Relaxed structures: amorphous Al53Ti36Si11 oxide

A learned potential made each cell by melting and quenching, and DFT then relaxed it at 0 K.

A cell of the glass, with its volume free (Al20O64Si4Ti13), relaxed in r2SCAN+rVV10:
101
Lattice="10.482 0 0 0 10.482 0 0 0 10.482" pbc="T T T"
Al 4.522 3.817 0.037
Si 4.552 6.901 0.043
Al 9.605 9.273 0.498
O 8.588 3.412 0.591
O 5.564 9.688 0.731
Al 2.143 5.124 0.777
O 5.95 3.455 0.904
Al 7.213 10.004 1.035
Al 10.281 3.101 1.12
O 8.077 8.393 1.069
O 3.223 3.717 1.306
O 7.38 5.626 1.289
Si 7.315 4.065 1.434
Al 4.086 0.034 1.497
O 1.908 9.139 1.485
O 4.941 6.912 1.571
O 0.669 4.488 1.693
O 2.604 1.154 1.915
O 2.026 6.475 1.909
Al 1.065 0.195 1.973
Al 7.894 7.009 2.149
O 10.369 1.729 2.174
O 9.894 9.749 2.192
O 7.456 0.764 2.305
O 4.919 1.44 2.295
Ti 3.508 2.554 2.74
Al 2.466 8.057 2.762
O 3.98 9.237 2.763
Al 9.108 0.71 2.855
O 7.583 3.385 2.935
Al 5.069 7.881 2.988
O 9.201 6.153 3.107
Al 6.339 1.987 3.232
Ti 0.566 5.812 3.151
O 6.771 7.728 3.33
O 0.943 7.683 3.752
O 1.227 10.361 3.768
O 5.118 3.329 3.935
O 3.706 7.14 3.896
O 10.389 4.203 4.179
O 2.462 2.526 4.286
O 9.24 0.301 4.54
Ti 8.566 4.504 4.497
O 1.943 5.331 4.547
O 6.668 5.433 4.535
Ti 10.38 9.065 4.575
O 6.183 0.97 4.655
Al 1.855 0.941 4.987
Si 5.535 4.395 5.139
O 8.797 8.166 5.089
Al 1.302 3.633 5.194
Si 3.145 6.282 5.154
Ti 7.181 7.434 5.253
O 8.472 2.849 5.395
O 4.261 5.247 5.643
O 5.972 8.75 5.564
O 0.558 1.934 5.72
O 3.041 10.458 5.801
Ti 9.248 1.398 6.025
O 8.704 5.484 5.956
Ti 5.992 0.069 6.104
O 0.647 9.337 6.133
O 2.797 7.363 6.301
O 6.17 3.8 6.507
O 7.723 0.348 6.682
O 1.715 4.034 6.856
Ti 2.522 9.075 6.875
O 6.85 6.862 7.094
O 5.116 1.373 7.213
O 0.317 6.443 7.421
Ti 7.895 5.356 7.681
Al 5.956 2.829 7.981
O 9.429 4.056 8.011
O 3.96 9.61 7.981
O 9.555 1.207 8.107
Ti 0.731 4.806 8.086
O 1.989 1.283 8.184
O 8.811 8.912 8.227
Al 7.99 0.1 8.501
Ti 3.708 1.084 8.49
Ti 10.244 7.801 8.452
O 1.426 8.819 8.461
Al 7.207 7.878 8.556
O 6.473 9.557 8.614
O 7.221 1.77 8.784
O 7.078 4.131 8.83
O 8.509 6.567 8.901
Al 0.543 1.138 9.127
O 4.486 2.844 9.074
Ti 8.648 2.87 9.19
O 5.727 7.438 9.54
Al 4.909 9.241 9.512
O 1.422 5.116 9.675
O 0.09 2.621 9.94
O 3.76 0.295 10.148
O 3.457 8.088 10.142
O 3.931 5.447 10.201
Al 1.762 8.829 10.237
O 8.434 0.029 10.316
O 0.097 7.92 10.306
O 0.639 10.426 10.428

A cell of the glass, with its volume free (Al20O66Si4Ti14), relaxed in r2SCAN+rVV10:
104
Lattice="10.6002 0 0 0 10.6002 0 0 0 10.6002" pbc="T T T"
O 0.359 8.241 0.04
O 7.411 2.314 0.172
O 1.82 3.352 0.325
Ti 6.131 3.944 0.456
Al 2.322 1.51 0.557
O 5.817 5.863 0.69
O 1.012 0.248 0.773
O 6.661 8.205 0.903
O 9.029 9.709 1.035
Al 8.314 0.821 1.093
O 8.343 4.588 1.152
O 0.51 5.384 1.199
Ti 5.261 10.261 1.343
Al 0.637 7.181 1.408
O 3.866 0.899 1.546
O 6.751 0.427 1.796
O 5.289 3.61 2.021
Al 1.353 3.793 2.013
Al 5.545 7.153 2.042
Ti 8.26 8.376 2.024
O 9.568 1.391 2.251
O 1.821 2.023 2.333
O 9.622 7.089 2.291
Al 9.389 5.255 2.406
O 1.899 7.635 2.475
Al 0.67 0.468 2.592
O 4.92 8.861 2.571
O 2.544 4.72 2.847
O 10.374 3.783 2.911
O 4.414 6.205 2.965
O 6.97 6.9 3.083
Al 3.279 1.146 3.26
Ti 4.27 4.274 3.427
O 2.136 10.363 3.388
Si 9.74 2.42 3.506
O 7.887 9.293 3.522
O 10.424 9.699 3.598
Al 2.769 6.442 3.729
O 8.579 5.106 3.993
Ti 1.491 8.679 4.093
O 3.713 2.621 4.241
O 0.328 1.667 4.292
Si 7.222 5.889 4.302
Al 4.595 9.177 4.327
O 8.394 2.345 4.377
O 6.153 4.568 4.438
O 4.356 0.307 4.535
O 1.192 6.707 4.595
O 3.216 8.152 4.557
Ti 9.003 9.836 4.872
O 3.518 5.231 5.056
Ti 7.182 3.293 5.327
O 5.694 8.466 5.474
Al 4.003 1.666 5.844
O 7.218 6.472 5.808
O 5.987 2.103 5.868
O 7.402 10.351 5.947
Al 0.647 1.513 6.005
O 8.998 8.459 6.012
O 0.987 8.784 5.968
O 9.991 0.305 6.301
Al 1.003 6.959 6.328
O 2.255 0.997 6.422
Ti 7.078 8.35 6.528
O 10.337 5.737 6.602
O 0.187 2.997 6.776
O 7.958 4.156 6.798
Ti 3.614 5 6.819
O 3.799 3.086 7.001
Ti 6.361 0.63 7.133
O 2.613 6.599 7.152
O 5.235 5.334 7.34
O 4.491 0.666 7.381
Ti 9.838 4.302 7.42
Ti 10.506 9.485 7.414
Al 6.942 5.56 7.463
O 6.144 9.455 7.936
Al 2.696 0.294 8.047
O 7.285 7.196 8.088
O 0.671 7.701 8.096
O 7.491 1.572 8.183
O 3.3 9.149 8.428
O 2.478 4.337 8.59
Al 2.413 7.555 8.622
O 0.975 10.406 8.582
Al 3.632 2.964 8.784
O 9.372 9.118 8.842
Si 4.898 9.113 8.94
O 9.201 3.43 9.169
O 10.354 5.514 9.2
O 7.168 5.045 9.299
O 2.885 1.473 9.407
Si 8.345 2.082 9.448
Al 9.973 7.468 9.352
O 5.02 7.584 9.4
O 4.93 3.411 9.873
Ti 1.487 4.98 9.962
Ti 6.693 6.917 9.993
O 9.293 0.931 10.08
Al 8.801 5.007 10.126
O 2.325 6.552 10.074
O 5.047 10.157 10.142
O 8.607 6.865 10.326
Al 10.414 10.017 10.272

A cell of the glass, with its volume free (Al20O64Si4Ti13), relaxed in r2SCAN+rVV10:
101
Lattice="10.3573 0 0 0 10.3573 0 0 0 10.3573" pbc="T T T"
O 0.463 1.547 0.034
Al 3.993 0.946 0.175
O 4.009 4.518 0.22
O 8.763 5.084 0.288
Ti 6.332 9.046 0.339
O 9.522 9.496 0.476
Si 4.523 6.046 0.567
O 2.908 2.376 0.758
Ti 0.504 8.038 0.846
O 6.062 5.779 0.967
Ti 3.348 8.587 0.999
O 5.324 1.761 1.242
O 0.796 6.27 1.196
O 8.253 1.157 1.442
Ti 1.115 2.767 1.5
Al 4.295 3.218 1.466
O 3.409 10.349 1.649
O 3.418 6.602 1.652
O 5.153 8.308 1.651
Al 8.597 4.262 1.871
O 7.127 9.418 2.025
O 7.038 3.475 2.131
Al 8.875 9.614 2.148
O 1.775 8.695 2.245
O 9.412 7.894 2.325
O 9.819 3.143 2.41
Ti 6.831 1.602 2.472
O 2.011 4.142 2.467
O 1.143 1.382 2.722
Ti 1.981 5.85 2.805
O 4.672 3.99 2.939
Al 2.176 10.338 2.93
O 8.186 5.481 3.095
Ti 6.167 4.848 3.395
Ti 6.042 8.403 3.449
O 9.582 10.303 3.508
Al 9.735 1.668 3.601
O 5.716 6.632 3.556
O 5.767 0.351 3.784
O 0.468 6.202 3.79
Ti 9.175 6.842 3.785
O 7.911 2.026 4.053
O 2.944 0.553 4.441
O 3.138 5.826 4.374
O 7.659 8.114 4.496
O 4.78 8.619 4.832
O 6.358 4.244 5.093
O 2.229 8.228 5.133
O 0.088 1.868 5.218
Ti 4.703 0.252 5.275
Al 3.686 7.27 5.294
Al 7.241 2.366 5.664
Ti 1.85 1.664 5.776
O 2.901 3.168 5.817
Al 2.675 4.931 5.875
O 9.094 6.471 5.872
O 5.539 1.845 5.959
O 0.979 4.981 6.125
Al 7.657 7.504 6.179
O 0.727 9.972 6.276
O 6.366 6.411 6.457
Si 1.578 8.649 6.523
O 8.036 0.974 6.629
O 3.331 0.854 6.815
O 7.757 3.685 6.823
Si 6.45 4.839 6.806
Si 0.004 5.999 6.821
O 3.411 6.316 6.823
Al 9.841 0.759 6.85
O 5.433 9.83 7.096
O 0.703 7.436 7.202
Ti 4.299 2.524 7.438
O 5.075 4.156 7.354
O 0.774 1.835 7.478
O 7.986 8.608 7.487
O 2.86 8.717 7.634
Al 7.079 10.178 7.635
O 9.79 5.211 8.175
Al 3.95 10.135 8.194
Al 8.463 4.04 8.419
O 2.744 3.043 8.503
Al 2.95 7.092 8.478
O 9.595 10.304 8.502
O 7.081 5.151 8.575
O 4.88 1.539 8.831
Al 1.595 1.707 8.999
O 1.911 5.801 9.055
Al 8.85 8.712 9.158
O 2.694 0.431 9.341
O 8.564 2.544 9.251
O 7.281 10.215 9.456
O 4.364 6.979 9.613
O 9.951 7.368 9.635
Al 2.491 4.279 9.659
Al 0.176 5.635 9.893
O 4.678 9.595 9.928
Ti 9.081 1.032 10.004
O 7.402 7.73 9.984
Al 7.3 5.975 10.102
O 2.088 8.217 10.099
O 0.88 3.99 10.339

A cell of the glass, with its volume free (Al18O61Si4Ti13), relaxed in r2SCAN+rVV10:
96
Lattice="10.2939 0 0 0 10.2939 0 0 0 10.2939" pbc="T T T"
O 9.18 3.257 0.248
Ti 2.456 2.993 0.497
O 4.88 6.269 0.544
Al 6.74 6.649 0.576
Al 6.057 9.599 0.595
O 4.109 3.823 0.711
O 10.219 0.684 0.795
O 8.694 6.802 0.903
O 7.624 0.249 1.042
O 2.813 0.987 1.316
O 6.493 2.651 1.442
Ti 9.84 2.342 1.546
O 6.469 8.124 1.548
Ti 1.378 9.964 1.494
O 1.145 3.125 1.81
O 6.707 5.386 1.87
O 0.385 8.42 1.916
O 5.232 0.282 1.969
Si 9.657 7.18 2.148
Al 6.792 1.082 2.428
Ti 4.71 5.949 2.419
O 2.883 6.008 2.399
O 0.214 5.886 2.669
O 8.437 2.233 2.929
Ti 6.84 3.916 2.924
Al 3.793 0.492 2.997
O 2.411 9.608 3.175
O 8.602 7.66 3.298
Al 6.798 8.243 3.321
O 5.013 4.37 3.419
Si 1.651 5.76 3.433
O 7.068 9.981 3.641
O 0.373 1.262 3.685
O 3.274 2.111 3.677
O 5.213 7.161 3.737
O 6.125 2.12 3.981
O 1.926 4.404 4.235
Si 9.27 1.832 4.349
O 7.725 4.549 4.275
Al 4.616 2.963 4.432
Ti 1.596 2.625 4.486
Al 1.734 8.737 4.549
O 1.659 6.936 4.572
O 4.608 0.171 4.719
O 9.944 3.22 4.934
Al 6.597 0.676 5.064
O 7.023 7.747 5.101
Ti 8.865 7.755 5.25
O 0.11 9.007 5.255
O 8.314 1.148 5.384
Al 8.878 4.471 5.574
O 9.341 6.156 5.742
Al 5.503 6.987 5.674
O 2.994 8.546 5.794
O 1.936 2.146 6.118
O 4.613 3.44 6.075
O 3.946 6.062 6.102
Al 2.264 6.782 6.389
Ti 4.306 9.746 6.414
O 6.171 0.219 6.708
O 6.19 5.593 6.736
Si 4.699 4.799 6.902
O 8.487 8.699 6.924
O 8.104 3.839 7.004
O 5.365 8.228 6.984
O 1.611 5.377 7.144
Al 10.204 9.25 7.11
O 1.127 7.956 7.379
Al 6.846 9.111 7.559
O 3.37 0.175 7.787
O 0.401 0.425 7.763
Al 1.357 1.834 7.769
Al 7.416 5.265 8.051
O 0.268 3.209 8.194
O 4.504 4.57 8.485
O 9.218 5.391 8.528
Ti 8.76 3.067 8.637
Al 0.756 4.97 8.573
O 8.372 1.336 8.724
O 3.119 6.978 8.97
Ti 1.629 7.863 9.149
O 7.012 3.936 9.218
O 7.258 6.708 9.156
O 2.281 1.956 9.297
O 9.599 8.68 9.252
O 7.042 9.407 9.287
Al 9.133 6.924 9.478
Ti 3.578 0.337 9.629
O 5.077 1.552 9.617
O 2.062 4.536 9.829
Al 3.651 5.468 9.756
O 0.614 6.522 9.756
Ti 8.688 10.227 9.824
O 4.561 9.262 10.031
Ti 5.647 3.104 10.167
O 1.976 9.405 10.182

A cell of the glass, with its volume free (Al20O64Si4Ti13), relaxed in r2SCAN+rVV10:
101
Lattice="10.4123 0 0 0 10.4123 0 0 0 10.4123" pbc="T T T"
O 9.91 1.498 0.009
Al 1.225 9.246 0.038
O 1.205 7.481 0.136
Ti 4.234 9.472 0.145
Ti 3.801 2.251 0.319
Al 0.285 5.821 0.392
O 4.74 7.769 0.404
Al 7.241 2.627 0.543
O 5.536 3.049 0.495
O 2.507 3.455 0.651
O 10.001 9.466 0.842
O 0.029 3.968 0.913
O 7.567 1.016 1.306
O 9.303 6.399 1.385
O 7.389 8.56 1.426
O 2.523 9.329 1.412
Ti 9.41 0.655 1.626
O 7.587 3.955 1.655
O 1.676 5.812 1.723
O 3.582 1.375 1.837
Si 2.715 4.556 1.824
O 4.188 5.094 1.771
Al 5.779 4.356 1.871
Ti 5.832 7.693 1.902
O 5.078 9.765 1.914
Al 2.01 7.569 2.004
Al 9.16 8.076 2.051
O 6.489 6.045 2.238
Al 6.846 10.095 2.465
Al 0.333 3.414 2.615
O 10.389 1.707 2.658
Al 8.285 5.384 2.706
O 0.51 8.171 2.788
Al 3.505 10.319 2.816
O 2.045 3.762 3.132
O 3.457 7.49 3.106
O 8.831 9.868 3.125
O 5.382 3.19 3.168
O 9.708 4.464 3.5
O 8.484 7.151 3.607
O 6.311 8.627 3.651
O 6.84 0.95 3.824
O 2.122 10.229 4.096
Ti 0.437 9.432 4.181
O 4.409 0.417 4.337
Ti 5.314 2.094 4.446
O 7.508 4.772 4.404
Si 3.54 6.674 4.538
O 4.432 5.304 4.59
Si 7.375 7.824 4.584
O 2.02 6.002 4.783
Ti 8.169 0.584 5.022
O 10.026 0.412 5.21
Ti 2.307 3.94 5.159
Al 9.039 4.215 5.165
O 3.401 2.461 5.278
O 0.694 3.149 5.437
Al 6.06 5.035 5.362
Al 3.055 0.653 5.513
O 8.597 2.397 5.504
O 0.491 8.304 5.456
O 6.55 6.871 5.604
O 8.102 8.961 5.553
O 3.949 7.632 5.747
O 5.835 3.188 5.898
Al 0.878 6.687 5.958
O 9.931 5.58 6.119
Al 0.219 1.676 6.294
O 7.133 0.647 6.612
O 1.718 0.826 6.73
O 2.433 4.565 6.897
Al 5.14 7.1 6.963
O 3.984 0.187 7.115
O 8.18 4.204 7.093
O 5.548 5.28 7.111
Ti 7.774 2.457 7.417
Ti 7.81 8.677 7.447
O 5.979 8.707 7.491
Al 5.106 3.636 7.55
O 1.311 7.141 7.569
O 9.543 1.642 7.726
Al 9.106 5.596 7.706
Ti 5.636 0.236 7.851
O 8.317 7.099 7.946
O 6.021 2.185 8.166
Al 2.417 0.137 8.258
O 4.092 6.873 8.353
Si 2.324 4.107 8.465
O 1.083 3.055 8.606
O 3.784 3.426 8.685
O 8.296 9.84 8.705
Ti 2.469 7.084 8.877
Al 9.652 0.425 9.029
O 0.793 10.116 8.956
O 9.815 5.171 9.249
O 2.847 8.996 9.264
O 8.11 2.891 9.403
O 1.995 5.336 9.477
O 5.549 10.306 9.607
O 3.155 0.948 9.65
Ti 10.002 3.298 9.681

A cell of the glass, with its volume free (Al18O61Si4Ti13), relaxed in r2SCAN+rVV10:
96
Lattice="10.2602 0 0 0 10.2602 0 0 0 10.2602" pbc="T T T"
O 7.704 2.418 0.084
O 5.164 3.041 0.148
O 4.732 7.665 0.109
Ti 3.523 9.229 0.057
O 8.044 5.55 0.185
Si 0.85 6.833 0.417
O 9.947 7.906 0.425
O 5.021 0.043 0.55
O 2.319 7.545 0.457
Al 1.686 1.389 0.73
O 1.408 3.233 0.692
O 3.478 4.888 0.699
Al 8.449 8.665 0.814
Al 3.764 6.583 1.186
O 10.256 1.042 1.441
O 5.645 5.736 1.422
O 2.755 0.104 1.539
O 7.231 7.555 1.638
Si 0.552 4.159 1.745
O 0.794 5.772 1.684
O 9.187 3.946 1.82
Al 4.897 4.053 1.761
Ti 7.531 5.443 1.922
O 6.321 1.375 1.981
Ti 7.843 2.442 2.094
Ti 4.502 0.772 2.311
O 3.825 2.532 2.341
O 6.651 3.821 2.424
O 8.381 9.566 2.496
O 3.409 7.258 2.771
Al 6.948 8.668 3.034
O 0.676 8.878 2.976
Ti 10.022 0.119 3.173
O 1.18 3.621 3.171
O 5.313 9.377 3.195
O 4.02 4.745 3.325
O 8.879 1.957 3.505
O 8.186 5.972 3.517
Al 2.913 3.407 3.598
Al 2.037 8.042 3.604
O 4 0.779 4.237
O 0.98 1.275 4.237
Al 10.21 2.814 4.414
Al 3.753 6.174 4.352
O 1.945 6.548 4.576
O 7.28 8.151 4.647
Si 4.358 9.335 4.613
O 2.722 9.18 4.778
O 4.728 7.604 4.874
O 9.959 4.528 4.979
O 7.436 3.809 5.122
Ti 8.255 5.42 5.187
O 9.52 9.854 5.21
O 2.601 2.957 5.266
Al 2.51 1.066 5.374
Al 0.685 5.895 5.539
Al 8.676 8.439 5.65
O 9.547 6.932 5.772
O 6.675 1.38 5.899
O 4.027 5.188 5.894
O 9.285 2.276 6.056
O 5.134 9.586 6.069
Si 7.64 2.606 6.179
O 6.721 6.065 6.187
Ti 6.047 7.889 6.25
Al 9.941 0.686 6.515
Al 2.894 3.957 6.737
O 1.387 0.7 6.758
O 1.497 5.132 6.858
Al 5.391 0.849 6.966
O 3.734 1.395 6.971
O 7.57 8.749 7.022
Ti 5.308 5.452 7.298
O 7.136 3.184 7.638
O 5.042 7.187 7.653
O 9.039 4.992 7.767
O 9.028 0.447 8.015
O 1.926 3.089 8.11
O 4.113 4.155 8.093
Al 2.376 1.093 8.222
Ti 0.488 4.43 8.319
O 6.191 0.596 8.553
Al 7.606 9.701 8.553
O 3.057 9.655 8.744
O 6.305 5.309 8.906
Ti 7.959 4.13 8.992
O 9.648 3.086 9.133
O 0.926 0.828 9.425
O 0.857 5.771 9.432
O 7.438 8.121 9.465
Ti 9.458 1.273 9.742
Ti 3.43 3.502 9.704
O 3.118 1.717 9.825
Ti 6.366 6.808 10.047
Al 6.102 1.433 10.243
O 8.164 10.236 10.254
